Relaxed structures: Fm-3m SnTe(100) on Fm-3m KBr(100)

1 cell of SnTe(100) on 1 of KBr(100), with [01-1] along [011]; the film is strained by +3.3% and +3.3% in the plane and −0.5% along its normal. The learned potential PET-MAD placed the film on the substrate, for up to three pairs of terminations. DFT then relaxed up to 6 Å on each side of the interface, with the rest of the substrate held and the rest of the film rigid, and the same atoms of each slab alone.

The interface (6 Br, 6 K, 7 Sn and 7 Te atoms), relaxed in r2SCAN+rVV10:
26
Lattice="4.6282 0 0 0 4.6282 0 0 0 51.84" pbc="T T F"
K 2.315 2.314 6.541
Br 0 4.626 6.525
K 0.012 0.008 9.795
Br 2.309 2.313 9.806
Br 0 0 13.076
K 2.314 2.314 13.076
K 0 0 16.349
Br 2.314 2.314 16.349
Br 4.619 0.012 19.625
K 2.305 2.326 19.63
K 4.6 0.028 22.882
Br 2.284 2.338 22.937
Sn 2.255 2.168 26.412
Te 4.555 4.193 26.373
Te 2.247 1.921 29.426
Sn 4.573 4.409 29.405
Sn 2.249 2 32.657
Te 4.563 4.314 32.657
Te 2.249 2 35.811
Sn 4.563 4.314 35.811
Sn 2.249 2 38.964
Te 4.563 4.314 38.964
Te 2.215 1.84 42.247
Sn 4.56 4.336 42.286
Sn 2.224 2.123 45.22
Te 4.539 4.122 45.281

The strained slab of Fm-3m SnTe(100) alone (7 Sn and 7 Te atoms), relaxed in r2SCAN+rVV10:
14
Lattice="4.6282 0 0 0 4.6282 0 0 0 32" pbc="T T F"
Te 4.558 4.224 6.545
Sn 2.248 2.216 6.646
Sn 4.566 4.404 9.53
Te 2.249 1.933 9.591
Sn 2.257 2.059 12.844
Te 4.571 4.373 12.844
Te 2.257 2.059 15.997
Sn 4.571 4.373 15.997
Sn 2.257 2.059 19.151
Te 4.571 4.373 19.151
Te 2.223 1.899 22.434
Sn 4.568 4.395 22.473
Sn 2.232 2.182 25.406
Te 4.547 4.181 25.468
